Relaxed point defects in CdZn4Te4Se (Imm2)

Each is one defect in a periodic cell, named by the atoms that it adds and removes. Nearby atoms may have rearranged, and its site needn't be the most stable one. Unless it was free, the lattice is the bulk crystal's, which may come from another functional.

Ag in place of one Zn atom (AgCd5Se5Te20Zn19, charge +1, atomic moments summing to 1.4 μB), relaxed in r2SCAN+rVV10:
50
Lattice="-8.6075 0 6.0972 2.1519 10.7086 3.0486 -4.3038 0 -12.1944" pbc="T T T"
Te -4.299 2.125 -10.42
Zn -6.48 2.046 -8.952
Te -6.424 4.217 -7.433
Te -2.127 8.525 -7.387
Cd -8.625 0 -6.087
Zn -4.288 4.342 -5.903
Zn -8.565 4.357 -5.9
Zn -4.307 8.626 -5.925
Se -4.321 10.68 -4.601
Te -8.616 2.205 -4.373
Te -4.334 2.183 -4.401
Te -8.586 6.487 -4.367
Te -4.302 6.474 -4.376
Cd -2.16 10.686 -3.065
Zn -6.465 2.074 -2.874
Zn -2.201 2.073 -2.903
Zn -2.16 6.364 -2.861
Zn -10.751 2.083 -2.847
Zn -10.717 6.392 -2.826
Zn -6.444 6.362 -2.845
Se -6.457 0.006 -1.557
Se -2.155 0.01 -1.563
Te -2.237 4.203 -1.37
Te -10.751 4.238 -1.316
Te -6.481 4.218 -1.333
Te -6.448 8.497 -1.31
Te -2.149 8.485 -1.31
Cd -8.595 0.012 0.002
Cd -4.308 0.004 -0.017
Zn -8.606 4.338 0.197
Zn -4.346 4.336 0.17
Ag -0.014 4.348 0.176
Zn -8.583 8.646 0.207
Zn -4.303 8.65 0.184
Zn 0.003 8.644 0.178
Se -8.599 10.707 1.513
Te -8.625 2.208 1.735
Te -4.31 2.211 1.732
Te -8.604 6.47 1.733
Te -4.284 6.473 1.709
Te 0.05 6.544 1.788
Zn -6.477 2.073 3.22
Zn -2.149 6.344 3.227
Zn -6.443 6.385 3.223
Te -6.353 4.24 4.741
Te -6.447 8.503 4.777
Te -2.142 8.499 4.755
Zn -4.294 8.619 6.274
Se -4.295 10.705 7.571
Cd -6.453 10.692 9.111

Ag in place of one Zn atom (AgCd5Se5Te20Zn19, atomic moments summing to 0.7 μB), relaxed in r2SCAN+rVV10:
50
Lattice="-8.6075 0 6.0972 2.1519 10.7086 3.0486 -4.3038 0 -12.1944" pbc="T T T"
Te -4.316 2.136 -10.382
Zn -6.472 2.037 -8.937
Te -6.442 4.22 -7.429
Te -2.136 8.547 -7.39
Zn -8.591 4.341 -5.918
Zn -4.3 4.342 -5.913
Zn -4.317 8.632 -5.923
Se -4.339 10.674 -4.579
Te -8.622 2.203 -4.365
Te -4.337 2.176 -4.411
Te -8.602 6.477 -4.367
Te -4.311 6.473 -4.384
Cd -2.159 10.673 -3.072
Cd -6.491 10.703 -3.029
Zn -6.464 2.063 -2.872
Zn -2.191 2.073 -2.92
Zn -6.454 6.35 -2.85
Zn -2.156 6.337 -2.877
Zn -10.756 2.062 -2.839
Zn -10.736 6.398 -2.816
Te -2.222 4.19 -1.394
Te -10.751 4.232 -1.314
Te -6.469 4.211 -1.326
Te -6.45 8.488 -1.315
Te -2.125 8.472 -1.33
Cd -0.007 0.022 -0.024
Zn -8.605 4.33 0.198
Zn -4.302 4.321 0.159
Ag 0 4.342 0.18
Zn -8.589 8.625 0.204
Zn -4.281 8.622 0.162
Zn 0.023 8.604 0.186
Se -8.587 10.688 1.517
Se -4.3 10.692 1.478
Se 0.006 10.703 1.467
Te -8.604 2.193 1.729
Te -4.287 2.187 1.712
Te -8.588 6.463 1.734
Te -4.266 6.466 1.689
Te 0.031 6.526 1.815
Cd -2.142 10.707 3.015
Cd -6.431 10.695 3.059
Zn -6.434 2.089 3.207
Zn -6.399 6.342 3.209
Zn -2.147 6.362 3.245
Se -6.462 0.012 4.529
Te -6.368 4.23 4.72
Te -6.44 8.471 4.77
Te -2.162 8.513 4.77
Zn -4.309 8.629 6.291

P in place of one Te atom (Cd5PSe5Te19Zn20, charge +1), loosely relaxed in r2SCAN+rVV10:
50
Lattice="-8.6075 0 6.0972 2.1519 10.7086 3.0486 -4.3038 0 -12.1944" pbc="T T T"
Te -4.301 2.823 -10.239
Zn -6.493 2.176 -8.845
Se -6.457 0.017 -7.704
Te -2.226 8.422 -7.496
Te -6.553 4.204 -7.212
Cd -8.543 0.017 -6.051
Cd -4.35 0.014 -6.113
Zn -4.355 8.66 -5.96
Zn -4.31 4.35 -5.838
Zn -8.715 4.371 -5.779
Te -4.34 6.531 -4.381
Te -8.671 2.2 -4.309
Te -4.317 2.185 -4.346
Te -8.707 6.516 -4.311
Zn -6.481 2.088 -2.857
Zn -2.133 2.124 -2.902
Zn -10.959 6.126 -2.92
Zn -6.497 6.377 -2.854
Zn -2.157 6.383 -2.943
Zn -10.749 2.172 -2.706
Se -6.462 0.009 -1.555
Se -2.183 0.064 -1.523
Te -2.204 4.27 -1.403
Te -6.444 4.24 -1.326
Te -6.438 8.5 -1.306
Te -2.189 8.481 -1.331
Te -10.673 4.242 -1.117
Zn -0.001 4.73 -0.164
Zn -0.001 9.121 -0.2
Cd -8.654 0.009 -0.077
Zn -8.642 8.641 0.099
Zn -4.312 4.366 0.186
Zn -4.313 8.628 0.24
Zn -8.496 4.375 0.298
Se -8.684 10.7 1.447
Te -8.582 2.17 1.723
Te -4.242 2.207 1.705
Te -8.567 6.549 1.731
Te -4.201 6.463 1.734
P -0.006 5.445 2.021
Cd -2.222 10.661 3.11
Zn -6.414 2.078 3.172
Zn -1.982 6.069 3.163
Zn -6.384 6.38 3.182
Te -2.104 8.341 4.648
Te -6.41 4.241 4.697
Te -6.402 8.502 4.766
Zn -4.2 8.584 6.244
Se -4.178 10.703 7.528
Cd -6.374 10.356 8.856

P in place of one Te atom (Cd10PSe10Te39Zn40, charge -1), relaxed in r2SCAN+rVV10:
100
Lattice="2.1519 -10.7086 9.1458 8.6075 0 -12.1944 6.4557 10.7086 9.1458" pbc="T T T"
Se 6.47 0.004 -7.647
Te 10.746 4.272 -7.463
Cd 4.312 0.01 -6.094
Cd 8.62 -0.03 -6.07
Zn 8.603 -4.353 -5.858
Te 8.607 2.207 -4.37
Te 12.914 6.482 -4.374
Te 8.661 -6.471 -4.321
Te 8.66 -2.217 -4.331
Cd 10.752 -10.661 -3.047
Zn 6.486 -2.102 -2.864
Zn 10.758 2.019 -2.862
Zn 6.458 2.069 -2.859
Zn 10.756 6.345 -2.857
Zn 10.762 -6.111 -2.66
Zn 10.762 -2.342 -2.665
Se 10.761 -0.069 -1.58
Se 2.15 0.006 -1.564
Se 6.464 -0.014 -1.562
Te 10.765 -8.446 -1.336
Te 6.529 -4.232 -1.302
P 10.765 -4.232 -1.319
Te 6.456 4.224 -1.315
Te 10.762 4.202 -1.324
Te 15.069 8.519 -1.333
Zn 8.882 -4.337 0.02
Zn 12.65 -4.34 0.018
Cd 4.308 0.01 -0.006
Cd 8.632 -0.024 -0.002
Cd 12.884 -0.019 0.001
Zn 8.641 -8.617 0.196
Zn 4.354 -4.342 0.175
Zn 8.609 4.345 0.201
Zn 12.912 4.343 0.203
Zn 12.923 8.636 0.192
Te 4.309 -6.474 1.723
Te 8.626 -6.436 1.684
Te 8.622 -2.25 1.693
Te 12.892 -2.251 1.691
Te 4.309 -2.205 1.723
Te 4.296 2.22 1.733
Te 8.615 2.202 1.731
Te 12.934 2.205 1.736
Te 8.596 6.479 1.739
Te 12.92 6.48 1.732
Zn 6.49 -6.352 3.217
Zn 10.759 -6.372 3.219
Zn 2.159 -2.081 3.238
Zn 6.485 -2.095 3.211
Zn 10.755 -2.074 3.207
Zn 15.033 -2.085 3.2
Zn 2.129 2.084 3.244
Zn 6.455 2.065 3.232
Zn 10.775 2.076 3.233
Zn 6.413 6.364 3.235
Zn 10.763 6.36 3.243
Zn 15.076 2.099 3.268
Se 2.151 -0.003 4.54
Se 6.449 -0.019 4.534
Se 10.762 -0.004 4.535
Se 15.059 -0.013 4.524
Te 6.452 -8.483 4.781
Te 2.151 -4.23 4.795
Te 6.451 -4.233 4.78
Te 10.758 -4.231 4.767
Te 6.461 4.226 4.773
Te 10.774 4.228 4.781
Te 10.774 8.505 4.774
Cd 4.294 -0.035 6.114
Cd 8.606 -0.006 6.088
Cd 12.912 0.002 6.094
Zn 4.301 -8.595 6.313
Zn 4.307 -4.345 6.332
Zn 8.606 -4.35 6.296
Zn 8.615 4.349 6.287
Zn 4.282 4.361 6.26
Zn 12.941 4.363 6.295
Zn 8.617 8.639 6.272
Te 8.604 -2.204 7.828
Te 12.918 -2.217 7.826
Te 4.297 2.219 7.806
Te 8.61 2.207 7.824
Te 12.928 2.208 7.83
Te 8.629 6.486 7.824
Te 4.259 -6.464 7.876
Te 4.256 -2.211 7.861
Zn 6.439 -6.336 9.34
Zn 6.43 -2.1 9.324
Zn 10.759 -2.081 9.33
Zn 6.447 2.07 9.323
Zn 10.771 2.079 9.327
Zn 6.464 6.369 9.332
Se 6.443 -0.01 10.628
Se 10.762 0 10.636
Te 6.396 -4.225 10.898
Te 6.458 4.231 10.87
Cd 8.597 0.004 12.188
Zn 8.613 4.351 12.395
Te 8.608 -2.206 13.921
Te 8.61 2.207 13.927

Sb in place of one Se atom (Cd5SbSe4Te20Zn20, charge +3, atomic moments summing to 1.2 μB), relaxed in r2SCAN+rVV10:
50
Lattice="-8.6075 0 6.0972 2.1519 10.7086 3.0486 -4.3038 0 -12.1944" pbc="T T T"
Te -4.334 2.261 -10.426
Zn -6.455 2.093 -8.89
Te -6.475 4.241 -7.401
Te -2.167 8.42 -7.366
Cd -8.577 -0.001 -6.1
Zn -4.278 4.515 -6.054
Zn -4.293 8.623 -5.858
Zn -8.579 4.321 -5.831
Te -4.305 2.31 -4.599
Se -4.322 10.704 -4.631
Te -4.31 6.463 -4.356
Te -8.573 2.161 -4.341
Te -8.575 6.456 -4.311
Cd -2.157 10.704 -3.143
Zn -6.347 2.133 -2.969
Zn -2.263 2.316 -3.005
Zn -2.11 6.234 -3.005
Zn -10.736 2.113 -2.877
Zn -10.736 6.359 -2.884
Zn -6.432 6.378 -2.791
Cd -10.304 10.694 -2.707
Sb -3.036 0.002 -1.873
Se -5.764 0.016 -1.759
Te -2.168 8.401 -1.522
Te -10.716 4.24 -1.35
Te -6.422 4.195 -1.346
Te -2.165 4.258 -1.289
Te -6.418 8.534 -1.292
Zn -8.568 4.332 0.139
Zn -0.117 8.38 0.068
Zn -4.212 8.602 0.102
Zn 0.013 4.341 0.171
Zn -4.334 4.437 0.173
Zn -8.572 8.563 0.184
Cd -9.031 0 0.265
Cd -4.443 0.014 0.65
Se -8.604 10.693 1.412
Te -8.541 6.423 1.704
Te -4.321 6.541 1.729
Te -8.609 2.245 1.784
Te -0.018 6.429 1.767
Te -4.318 2.402 1.86
Zn -2.199 6.32 3.205
Zn -6.484 2.136 3.324
Zn -6.446 6.341 3.258
Se -6.435 0.009 4.519
Te -6.424 4.264 4.844
Te -2.163 8.326 4.906
Te -6.465 8.469 4.855
Zn -4.333 8.585 6.385

Sb in place of one Se atom (Cd10SbSe9Te40Zn40, charge -1), relaxed in r2SCAN+rVV10:
100
Lattice="2.1519 -10.7086 9.1458 8.6075 0 -12.1944 6.4557 10.7086 9.1458" pbc="T T T"
Se 6.468 -0.009 -7.652
Te 10.755 4.228 -7.419
Cd 4.318 -0.001 -6.099
Cd 8.615 0.003 -6.071
Zn 8.582 -4.36 -5.923
Te 8.62 -6.475 -4.355
Te 8.597 -2.243 -4.407
Te 8.582 2.246 -4.404
Te 12.926 6.479 -4.35
Cd 15.052 10.69 -3.05
Zn 6.47 -2.063 -2.878
Zn 10.766 -2.136 -2.894
Zn 6.459 2.06 -2.863
Zn 10.759 2.13 -2.901
Zn 10.761 -6.39 -2.825
Zn 10.76 6.385 -2.848
Se 2.127 -0.015 -1.567
Se 6.392 -0.004 -1.555
Sb 10.757 0 -1.562
Te 10.755 -8.536 -1.307
Te 10.762 -4.272 -1.316
Te 6.454 -4.212 -1.33
Te 6.455 4.217 -1.315
Te 10.754 4.271 -1.331
Te 15.065 8.481 -1.32
Cd 4.271 0.005 -0.001
Cd 8.58 0.004 0.012
Cd 12.933 -0.009 0.011
Zn 8.598 -8.642 0.193
Zn 4.311 -4.342 0.191
Zn 8.604 -4.321 0.194
Zn 12.906 -4.337 0.204
Zn 8.615 4.339 0.199
Zn 12.895 4.319 0.192
Zn 12.909 8.63 0.177
Te 4.298 -6.479 1.722
Te 8.595 -6.472 1.7
Te 4.295 -2.208 1.734
Te 4.301 2.21 1.74
Te 8.61 6.496 1.715
Te 12.899 6.469 1.699
Te 8.573 -2.215 1.76
Te 12.936 -2.223 1.766
Te 8.585 2.225 1.758
Te 12.939 2.214 1.759
Zn 6.457 -6.371 3.233
Zn 10.736 -6.344 3.227
Zn 2.146 -2.087 3.243
Zn 10.749 -2.078 3.218
Zn 2.151 2.066 3.247
Zn 10.765 2.077 3.216
Zn 15.07 2.092 3.25
Zn 6.459 6.372 3.229
Zn 10.762 6.358 3.231
Zn 6.442 -2.091 3.257
Zn 15.071 -2.09 3.254
Zn 6.456 2.09 3.255
Se 2.153 -0.011 4.547
Se 6.442 0 4.544
Se 10.754 0.002 4.527
Se 15.066 0.003 4.535
Te 6.451 -8.503 4.775
Te 6.466 -4.258 4.774
Te 2.153 -4.243 4.781
Te 10.762 -4.218 4.777
Te 10.766 4.231 4.773
Te 6.458 4.258 4.774
Te 10.763 8.495 4.765
Cd 4.298 -0.002 6.124
Cd 8.605 -0.002 6.083
Cd 12.905 0.019 6.074
Zn 4.3 -8.643 6.285
Zn 4.325 -4.377 6.284
Zn 8.613 -4.36 6.299
Zn 8.614 4.348 6.287
Zn 4.31 4.365 6.279
Zn 12.912 4.359 6.293
Zn 8.611 8.622 6.266
Te 4.298 -6.502 7.833
Te 4.323 -2.251 7.787
Te 8.609 -2.21 7.815
Te 12.913 -2.174 7.812
Te 4.325 2.243 7.788
Te 8.615 2.208 7.814
Te 12.912 2.217 7.818
Te 8.614 6.481 7.824
Zn 6.454 -6.361 9.344
Zn 6.446 -2.067 9.322
Zn 10.761 -2.067 9.317
Zn 6.453 2.058 9.317
Zn 10.763 2.081 9.322
Zn 6.466 6.337 9.346
Se 6.515 -0.002 10.635
Se 10.787 0.007 10.626
Te 6.453 -4.221 10.868
Te 6.453 4.206 10.875
Cd 8.638 0.001 12.184
Zn 8.599 4.343 12.39
Te 8.608 -2.205 13.92
Te 8.611 2.206 13.926

Sb in place of one Se atom (Cd10SbSe9Te40Zn40, atomic moments summing to 0.6 μB), relaxed in r2SCAN+rVV10:
100
Lattice="2.1519 -10.7086 9.1458 8.6075 0 -12.1944 6.4557 10.7086 9.1458" pbc="T T T"
Se 6.483 0.006 -7.667
Te 10.759 4.23 -7.421
Cd 4.333 -0.004 -6.116
Cd 8.629 -0.011 -6.098
Zn 8.601 -4.366 -5.945
Te 8.624 -6.48 -4.386
Te 8.601 -2.243 -4.408
Te 8.607 2.212 -4.374
Te 12.921 6.494 -4.389
Zn 10.782 -6.407 -2.866
Zn 10.758 -2.185 -2.891
Zn 6.461 -2.073 -2.898
Zn 6.447 2.067 -2.87
Zn 10.771 2.259 -2.864
Zn 10.769 6.445 -2.884
Se 2.122 -0.004 -1.592
Se 6.354 -0.004 -1.588
Sb 10.757 -0.008 -1.571
Te 10.765 -8.533 -1.333
Te 10.765 -4.299 -1.328
Te 6.467 -4.215 -1.348
Te 6.461 4.22 -1.327
Te 10.761 4.339 -1.318
Te 15.063 8.488 -1.337
Cd 13.03 0.053 -0.055
Cd 4.237 0.012 0.001
Cd 8.495 0.061 -0.045
Zn 8.609 -8.632 0.168
Zn 4.321 -4.341 0.17
Zn 8.608 -4.322 0.182
Zn 12.91 -4.33 0.192
Zn 8.6 4.358 0.201
Zn 12.928 4.353 0.18
Zn 12.909 8.645 0.161
Te 4.317 -6.478 1.697
Te 8.614 -6.474 1.704
Te 4.302 -2.208 1.714
Te 8.59 -2.176 1.697
Te 12.903 -2.178 1.698
Te 4.304 2.218 1.733
Te 8.597 2.232 1.739
Te 12.933 2.227 1.724
Te 8.602 6.5 1.721
Te 12.905 6.491 1.7
Zn 6.467 -6.364 3.219
Zn 10.754 -6.355 3.232
Zn 2.152 -2.085 3.215
Zn 6.448 -2.074 3.223
Zn 10.74 -2.065 3.197
Zn 15.049 -2.068 3.207
Zn 2.15 2.074 3.232
Zn 6.455 2.086 3.246
Zn 10.768 2.068 3.207
Zn 15.087 2.089 3.223
Zn 6.452 6.374 3.233
Zn 10.763 6.36 3.227
Se 2.159 -0.007 4.526
Se 6.446 0.002 4.537
Se 10.752 0.001 4.515
Se 15.057 0.005 4.509
Te 6.464 -8.497 4.748
Te 6.481 -4.234 4.749
Te 2.164 -4.234 4.755
Te 10.761 -4.214 4.752
Te 6.459 4.243 4.771
Te 10.768 4.226 4.751
Te 10.756 8.496 4.752
Cd 4.293 -0.011 6.101
Cd 8.608 0.005 6.076
Cd 12.906 0.04 6.056
Zn 4.318 -8.635 6.257
Zn 4.334 -4.372 6.258
Zn 8.615 -4.353 6.292
Zn 4.305 4.36 6.277
Zn 8.621 4.355 6.272
Zn 12.923 4.359 6.265
Zn 8.604 8.626 6.254
Te 4.322 -6.497 7.804
Te 4.314 -2.247 7.792
Te 8.605 -2.208 7.801
Te 12.906 -2.151 7.806
Te 4.314 2.215 7.817
Te 8.622 2.216 7.796
Te 12.92 2.229 7.802
Te 8.617 6.486 7.809
Zn 6.456 -6.359 9.336
Zn 6.446 -2.081 9.311
Zn 10.747 -2.071 9.309
Zn 6.479 2.069 9.313
Zn 10.772 2.078 9.305
Zn 6.467 6.354 9.325
Se 6.559 -0.003 10.6
Se 10.801 0.007 10.608
Te 6.463 4.218 10.849
Te 6.454 -4.222 10.865
Cd 8.679 0.008 12.186
Zn 8.623 4.353 12.359
Te 8.6 -2.201 13.908
Te 8.621 2.222 13.898
Cd 8.594 -0.023 18.265

Bi in place of one Se atom (BiCd5Se4Te20Zn20, charge +1, atomic moments summing to 1.4 μB), relaxed in r2SCAN+rVV10:
50
Lattice="-8.6075 0 6.0972 2.1519 10.7086 3.0486 -4.3038 0 -12.1944" pbc="T T T"
Te -4.262 2.219 -10.417
Zn -6.448 2.051 -8.972
Se -10.634 0.01 -7.674
Te -6.463 4.195 -7.428
Te -2.156 8.503 -7.409
Cd -12.709 0.044 -6.057
Cd -8.537 0.003 -6.071
Cd -4.285 0.013 -6.118
Zn -8.598 4.342 -5.898
Zn -4.313 4.361 -5.938
Zn -4.312 8.651 -5.922
Se -4.279 10.704 -4.61
Te -8.595 2.213 -4.367
Te -4.311 2.215 -4.378
Te -8.604 6.47 -4.365
Te -4.326 6.472 -4.403
Zn -2.128 2.326 -2.977
Zn -6.463 2.076 -2.856
Zn -6.456 6.366 -2.856
Zn -2.178 6.378 -2.918
Zn -10.715 2.104 -2.836
Zn -10.733 6.377 -2.834
Se -10.767 0.003 -1.573
Te -2.231 8.485 -1.375
Te -10.739 4.24 -1.295
Te -6.438 4.229 -1.332
Te -2.143 4.298 -1.292
Te -6.471 8.489 -1.324
Zn -0.098 8.379 0.075
Zn 0.03 4.299 0.196
Zn -8.573 4.388 0.18
Zn -4.319 4.357 0.195
Zn -8.612 8.635 0.182
Zn -4.343 8.609 0.186
Se -4.411 10.694 1.467
Bi 0.034 10.69 1.502
Te -8.559 2.23 1.712
Te -4.281 2.208 1.701
Te -8.602 6.491 1.735
Te -4.315 6.479 1.745
Te 0.004 6.411 1.769
Cd -6.522 10.705 3.063
Cd -2.365 10.661 3.09
Zn -6.417 2.084 3.236
Zn -2.174 6.331 3.25
Zn -6.462 6.36 3.253
Te -6.437 4.232 4.777
Te -6.468 8.507 4.809
Te -2.169 8.456 4.793
Zn -4.315 8.626 6.321

Bi in place of one Se atom (BiCd5Se4Te20Zn20, charge +3, atomic moments summing to 1.4 μB), relaxed in r2SCAN+rVV10:
50
Lattice="-8.6075 0 6.0972 2.1519 10.7086 3.0486 -4.3038 0 -12.1944" pbc="T T T"
Te -4.305 2.23 -10.421
Zn -6.445 2.043 -8.913
Te -6.453 4.193 -7.39
Te -2.175 8.434 -7.373
Zn -8.588 4.321 -5.868
Zn -4.299 4.36 -5.928
Zn -4.313 8.631 -5.876
Se -4.299 10.681 -4.581
Te -8.601 2.181 -4.358
Te -4.32 2.183 -4.362
Te -4.33 6.439 -4.359
Te -8.596 6.453 -4.351
Cd -2.142 10.692 -3.065
Zn -2.137 2.395 -3.017
Cd -6.433 10.699 -3.028
Zn -10.722 2.076 -2.852
Zn -2.167 6.387 -2.909
Cd -10.472 10.696 -2.865
Zn -6.478 2.077 -2.841
Zn -10.721 6.34 -2.843
Zn -6.466 6.38 -2.828
Te -10.757 4.205 -1.3
Te -6.449 4.223 -1.312
Te -2.158 4.295 -1.268
Te -6.469 8.498 -1.305
Te -2.204 8.489 -1.308
Zn -0.001 8.307 0.021
Zn 0.032 4.32 0.181
Zn -8.6 4.387 0.158
Zn -4.34 4.352 0.21
Zn -8.602 8.628 0.19
Zn -4.352 8.605 0.213
Se -8.632 10.698 1.479
Se -4.344 10.693 1.496
Bi -0.01 10.692 1.453
Te -8.573 2.21 1.715
Te -8.612 6.466 1.736
Te -4.28 2.238 1.778
Te 0.009 6.408 1.795
Te -4.304 6.464 1.76
Cd -6.516 10.701 3.03
Zn -6.463 6.326 3.226
Cd -2.398 10.695 3.238
Zn -6.448 2.107 3.261
Zn -2.176 6.319 3.267
Te -6.427 4.241 4.803
Te -2.145 8.43 4.829
Te -6.422 8.487 4.767
Zn -4.313 8.596 6.323
Se -4.258 10.704 7.557

Bi in place of one Se atom (BiCd5Se4Te20Zn20, charge +2, atomic moments summing to 2.1 μB), relaxed in r2SCAN+rVV10:
50
Lattice="-8.6075 0 6.0972 2.1519 10.7086 3.0486 -4.3038 0 -12.1944" pbc="T T T"
Te -4.303 2.226 -10.445
Zn -6.451 2.056 -8.941
Te -6.455 4.205 -7.415
Te -2.161 8.433 -7.384
Cd -8.584 0.004 -6.092
Cd -4.292 0.017 -6.123
Zn -8.591 4.335 -5.891
Zn -4.305 4.39 -5.927
Zn -4.314 8.653 -5.903
Se -4.299 10.703 -4.602
Te -8.605 2.2 -4.374
Te -4.336 2.227 -4.389
Te -8.593 6.468 -4.369
Te -4.325 6.486 -4.375
Zn -2.157 2.377 -3.016
Zn -10.729 2.082 -2.86
Zn -6.476 2.088 -2.853
Zn -2.165 6.397 -2.911
Cd -10.48 10.677 -2.878
Zn -10.719 6.327 -2.848
Zn -6.457 6.376 -2.839
Bi -2.155 0.006 -1.616
Te -10.757 4.206 -1.307
Te -6.448 4.23 -1.324
Te -2.152 4.313 -1.294
Te -6.458 8.506 -1.322
Te -2.181 8.516 -1.329
Cd -8.664 0.012 -0.022
Zn 0.007 8.314 0.041
Cd -4.549 -0.001 0.17
Zn 0.031 4.316 0.169
Zn -8.597 4.39 0.161
Zn -4.327 4.372 0.189
Zn -8.591 8.627 0.186
Zn -4.333 8.62 0.189
Se -8.625 10.705 1.466
Se -4.345 10.705 1.479
Te -8.579 2.228 1.702
Te -4.286 2.254 1.745
Te -8.604 6.482 1.726
Te -4.306 6.486 1.735
Te 0.014 6.399 1.777
Zn -6.453 2.105 3.234
Zn -6.458 6.331 3.219
Zn -2.178 6.325 3.245
Se -6.41 0.002 4.49
Te -6.425 8.497 4.746
Te -6.431 4.236 4.779
Te -2.147 8.448 4.794
Zn -4.312 8.603 6.297

Bi in place of one Se atom (BiCd10Se9Te40Zn40, charge -1), relaxed in r2SCAN+rVV10:
100
Lattice="2.1519 -10.7086 9.1458 8.6075 0 -12.1944 6.4557 10.7086 9.1458" pbc="T T T"
Se 6.471 -0.013 -7.652
Te 10.756 4.224 -7.417
Cd 4.323 -0.004 -6.098
Cd 8.619 -0.002 -6.07
Zn 8.58 -4.37 -5.931
Te 8.58 -2.255 -4.417
Te 8.567 2.252 -4.415
Te 8.629 -6.476 -4.35
Te 12.929 6.476 -4.344
Cd 15.05 10.681 -3.049
Zn 10.759 -2.198 -2.925
Zn 6.459 -2.07 -2.875
Zn 6.452 2.058 -2.863
Zn 10.755 2.189 -2.942
Zn 10.77 -6.406 -2.82
Zn 10.761 6.396 -2.845
Se 2.121 -0.019 -1.569
Se 6.375 -0.008 -1.559
Bi 10.757 0.001 -1.576
Te 10.76 -8.55 -1.303
Te 10.765 -4.292 -1.308
Te 6.451 -4.214 -1.328
Te 6.457 4.214 -1.315
Te 10.753 4.285 -1.328
Te 15.066 8.474 -1.319
Cd 4.26 0.003 0.001
Cd 8.537 0.007 0.042
Cd 12.979 -0.014 0.038
Zn 8.598 -8.648 0.191
Zn 4.309 -4.344 0.193
Zn 8.601 -4.324 0.192
Zn 12.913 -4.344 0.206
Zn 8.613 4.34 0.199
Zn 12.9 4.313 0.188
Zn 12.911 8.627 0.178
Te 4.3 -6.483 1.722
Te 8.591 -6.476 1.693
Te 4.296 -2.21 1.736
Te 4.302 2.208 1.74
Te 8.612 6.497 1.714
Te 12.897 6.462 1.693
Te 8.572 -2.226 1.768
Te 12.943 -2.236 1.776
Te 8.584 2.237 1.773
Te 12.944 2.22 1.767
Zn 6.459 -6.374 3.231
Zn 10.73 -6.339 3.219
Zn 2.147 -2.089 3.243
Zn 10.751 -2.08 3.219
Zn 2.155 2.064 3.249
Zn 10.769 2.078 3.221
Zn 6.461 6.374 3.227
Zn 10.763 6.355 3.23
Zn 6.441 -2.094 3.261
Zn 15.077 -2.094 3.262
Zn 6.452 2.095 3.261
Zn 15.074 2.094 3.253
Se 2.155 -0.014 4.549
Se 6.443 0 4.544
Se 10.755 0.001 4.525
Se 15.067 0.002 4.534
Te 6.447 -8.506 4.773
Te 6.469 -4.263 4.772
Te 2.155 -4.244 4.78
Te 10.765 -4.22 4.778
Te 10.771 4.231 4.776
Te 6.461 4.265 4.774
Te 10.759 8.49 4.763
Cd 4.298 -0.006 6.124
Cd 8.606 -0.004 6.081
Cd 12.906 0.022 6.07
Zn 4.297 -8.648 6.284
Zn 4.331 -4.385 6.279
Zn 8.615 -4.363 6.299
Zn 8.617 4.349 6.287
Zn 4.315 4.371 6.276
Zn 12.918 4.359 6.292
Zn 8.609 8.619 6.266
Te 4.301 -6.508 7.833
Te 4.33 -2.261 7.78
Te 8.611 -2.213 7.813
Te 12.915 -2.165 7.814
Te 4.337 2.247 7.777
Te 8.619 2.207 7.81
Te 12.914 2.218 7.815
Te 8.614 6.479 7.825
Zn 6.456 -6.363 9.343
Zn 6.448 -2.072 9.322
Zn 10.762 -2.066 9.318
Zn 6.46 2.056 9.316
Zn 10.768 2.079 9.319
Zn 6.469 6.33 9.349
Se 6.534 -0.006 10.63
Se 10.796 0.007 10.624
Te 6.455 -4.224 10.867
Te 6.459 4.198 10.875
Cd 8.651 -0.001 12.184
Zn 8.604 4.34 12.39
Te 8.608 -2.205 13.919
Te 8.612 2.204 13.924
